Relaxed crystal structures

Ag2PbO2 (C2/c), relaxed in PBE:
{"group": "C2/c", "cell": {"a": 9.316, "b": 9.147, "c": 6.244, "beta": 135.29}, "sites": [["Ag", "4a", 0, 0, 0], ["Ag", "4c", 0.25, 0.25, 0], ["Pb", "4e", 0, 0.3873, 0.25], ["O", "8f", 0.1939, 0.4406, 0.122]]}

AgLuO2 (R-3m), relaxed in PBE:
{"group": "R-3m", "cell": {"a": 3.442, "c": 18.777}, "sites": [["Ag", "3a", 0, 0, 0], ["Lu", "3b", 0, 0, 0.5], ["O", "6c", 0, 0, 0.1109]]}

Ag2YScO4 (C2/m), relaxed in PBE:
{"group": "C2/m", "cell": {"a": 12.593, "b": 3.387, "c": 5.872, "beta": 98.73}, "sites": [["Sc", "2a", 0, 0, 0], ["Y", "2d", 0, 0.5, 0.5], ["Ag", "4i", 0.2507, 0, 0.7684], ["O", "4i", 0.0833, 0, 0.7106], ["O", "4i", 0.5824, 0, 0.1791]]}

Ag2CaZrO4 (C2/m), relaxed in PBE:
{"group": "C2/m", "cell": {"a": 12.67, "b": 3.373, "c": 6.035, "beta": 99.42}, "sites": [["Zr", "2a", 0, 0, 0], ["Ca", "2d", 0, 0.5, 0.5], ["Ag", "4i", 0.2479, 0, 0.7791], ["O", "4i", 0.0826, 0, 0.7294], ["O", "4i", 0.5846, 0, 0.1696]]}

Ag2YScO4 (Pnnm), relaxed in PBE:
{"group": "Pnnm", "cell": {"a": 5.865, "b": 12.437, "c": 3.387}, "sites": [["Sc", "2a", 0, 0, 0], ["Y", "2c", 0, 0.5, 0], ["Ag", "4g", 0.6677, 0.2507, 0], ["O", "4g", 0.6835, 0.0834, 0], ["O", "4g", 0.652, 0.4176, 0]]}

Ag4Zr3O8 (R-3m), relaxed in PBE:
{"group": "R-3m", "cell": {"a": 6.596, "c": 18.792}, "sites": [["Ag", "3a", 0, 0, 0], ["Ag", "9e", 0.5, 0, 0], ["Zr", "9d", 0.5, 0, 0.5], ["O", "6c", 0, 0, 0.1101], ["O", "18h", 0.519, 0.481, 0.1103]]}

Ag2CaTiO4 (Pnnm), relaxed in PBE:
{"group": "Pnnm", "cell": {"a": 5.809, "b": 12.379, "c": 3.193}, "sites": [["Ti", "2a", 0, 0, 0], ["Ca", "2c", 0, 0.5, 0], ["Ag", "4g", 0.6753, 0.2494, 0], ["O", "4g", 0.7201, 0.0836, 0], ["O", "4g", 0.635, 0.4171, 0]]}
